Relaxed structures from a DFT study of the aqueous cleavage of the Si-Si bond of Si(OH)3-SiH3 (a cluster model of silicon) by HF2⁻; 3 further explicit waters

They can include metastable forms and fragments. Learned potentials proposed many of the starting structures.

The reactants' complex (2 F, 13 H, 6 O and 2 Si atoms, charge -1, singlet), relaxed in B3LYP-D4 in a continuum of water:
23
pbc="F F F"
O 1.863 0.566 -0.385
Si 0.892 0.281 0.911
O -0.073 1.551 1.293
O -0.083 -1.019 0.583
Si 2.273 -0.103 2.759
F 0.769 0.232 -2.752
F -1.13 1.544 -2.85
O -2.821 -0.728 0.409
O 0.26 -2.204 -1.8
O -2.193 1.869 -0.336
H 1.485 0.482 -1.3
H -0.85 1.741 0.694
H 0.094 -1.541 -0.249
H 3.118 1.084 3.056
H 1.46 -0.405 3.969
H 3.173 -1.261 2.508
H -0.265 0.944 -2.814
H -1.858 -0.889 0.557
H -3.224 -0.786 1.288
H 0.469 -1.365 -2.278
H 1.055 -2.752 -1.889
H -2.565 0.981 -0.121
H -1.847 1.778 -1.25

The products' complex (2 F, 13 H, 6 O and 2 Si atoms, charge -1, singlet), relaxed in B3LYP-D4 in a continuum of water:
23
pbc="F F F"
O -2.015 1.116 2.2
Si -1.914 0.276 0.808
O -0.955 -1.027 0.939
O -1.557 1.206 -0.477
Si -0.736 -1.211 -2.929
F -3.402 -0.267 0.537
F 1.45 -0.182 1.302
O 2.882 -1.859 -0.174
O 0.472 1.322 3.227
O 1.095 1.608 -0.596
H -1.146 1.269 2.663
H 0.015 -0.818 1.08
H -0.59 1.412 -0.616
H -0.478 -2.171 -4.033
H 0.407 -1.239 -1.987
H -1.981 -1.603 -2.226
H -0.884 0.15 -3.497
H 2.355 -1.238 0.387
H 2.356 -1.955 -0.982
H 0.953 0.783 2.546
H 0.844 2.215 3.154
H 1.344 0.938 0.094
H 1.484 1.277 -1.42

An intermediate (2 F, 13 H, 6 O and 2 Si atoms, charge -1, singlet), relaxed in B3LYP-D4 in a continuum of water:
23
pbc="F F F"
O 0.692 -0.046 0.829
Si -0.656 0.945 0.257
O -1.741 -0.339 0.477
O 0.044 1.097 -1.281
Si -0.345 2.578 1.923
F 2.886 0.907 0.986
F -2.013 1.963 -0.291
O -1.51 -2.973 -0.205
O 1.344 -0.832 -2.7
O 1.202 -2.455 -0.452
H 0.833 -0.924 0.393
H -2.651 -0.092 0.251
H -0.491 1.633 -1.886
H 0.742 2.311 2.908
H -1.598 2.752 2.715
H -0.052 3.911 1.318
H 1.934 0.505 0.921
H -1.723 -3.508 0.575
H -1.62 -2.034 0.089
H 0.91 -0.096 -2.2
H 2.244 -0.521 -2.877
H 0.272 -2.778 -0.43
H 1.297 -2.002 -1.322

An intermediate (2 F, 13 H, 6 O and 2 Si atoms, charge -1, singlet), relaxed in B3LYP-D4 in a continuum of water:
23
pbc="F F F"
O 0.619 -0.76 2.052
Si -0.83 -1.266 1.54
O -0.849 -2.688 0.779
O -1.6 -0.154 0.618
Si -0.136 3.092 0.434
F -1.698 -1.494 2.878
F 1.009 -3.086 -0.943
O 1.987 0.621 0.213
O -1.212 -0.1 -2.129
O 1.271 -0.919 -1.824
H 1.207 -0.263 1.419
H -0.134 -2.887 0.105
H -1.495 0.801 0.83
H -0.837 3.829 -0.701
H -1.413 2.451 1.012
H -0.097 4.25 1.425
H 1.609 -0.325 -1.088
H 1.437 1.482 0.221
H 2.912 0.887 0.342
H -1.774 -0.745 -2.585
H -1.478 -0.146 -1.182
H 0.334 -0.598 -2.017
H 1.166 -1.983 -1.401
